Relaxed point defects in KGa2Mo6N9 (P-6)

Each is one defect in a periodic cell, named by the atoms that it adds and removes. Nearby atoms may have rearranged, and its site needn't be the most stable one. Unless it was free, the lattice is the bulk crystal's, which may come from another functional.

One interstitial He atom (Ga6HeK3Mo18N27), relaxed in r2SCAN with the lattice free:
55
Lattice="-7.6894 -4.4395 0 7.6894 -4.4395 0.0001 -0.0001 0.0001 9.8498" pbc="T T T"
N -5.133 -2.991 0.089
N -0.006 -2.991 0.07
N 5.12 -2.991 0.077
Mo 0.763 -7.224 1.348
Mo 3.632 -5.98 1.348
Mo -4.414 -4.647 1.348
Mo -1.51 -5.967 1.373
Mo 0.699 -4.624 1.379
Mo 5.858 -4.64 1.373
Mo -1.773 -2.785 1.379
Mo 3.323 -2.805 1.373
Mo 1.055 -1.563 1.379
N -0.845 -7.502 2.563
N -3.37 -5.901 2.563
N 1.753 -5.889 2.553
N -6.066 -4.457 2.553
N -0.94 -4.451 2.583
N 4.196 -4.448 2.563
N -3.396 -3.065 2.553
N 1.725 -3.069 2.583
N -0.804 -1.452 2.583
Ga -2.596 -4.476 3.658
Ga 2.575 -4.491 3.658
Ga 0.002 -0.005 3.658
K -0.017 -5.928 4.933
K -2.545 -1.512 4.933
K 2.543 -1.531 4.933
He -0.006 -2.991 4.959
Ga 0.002 -8.868 6.135
Ga -2.61 -4.484 6.135
Ga 2.589 -4.498 6.135
N -0.793 -7.466 7.241
N -3.427 -5.874 7.241
N 1.7 -5.877 7.21
N -6.05 -4.509 7.21
N -0.962 -4.484 7.233
N 4.201 -4.511 7.241
N 1.764 -3.072 7.233
N -3.359 -3.025 7.21
N -0.821 -1.416 7.233
Mo 1.062 -7.425 8.432
Mo 3.309 -6.138 8.432
Mo -4.39 -4.288 8.432
Mo 0.695 -4.324 8.399
Mo -1.512 -2.932 8.399
Mo 0.797 -1.716 8.399
Mo -1.817 -6.143 8.45
Mo 5.859 -4.286 8.45
Mo 3.629 -2.983 8.45
N 0.01 -5.931 9.716
N -2.561 -1.535 9.716
N 2.532 -1.506 9.716
N -2.577 -4.468 9.822
N 2.558 -4.478 9.822
N -0.001 -0.026 9.822
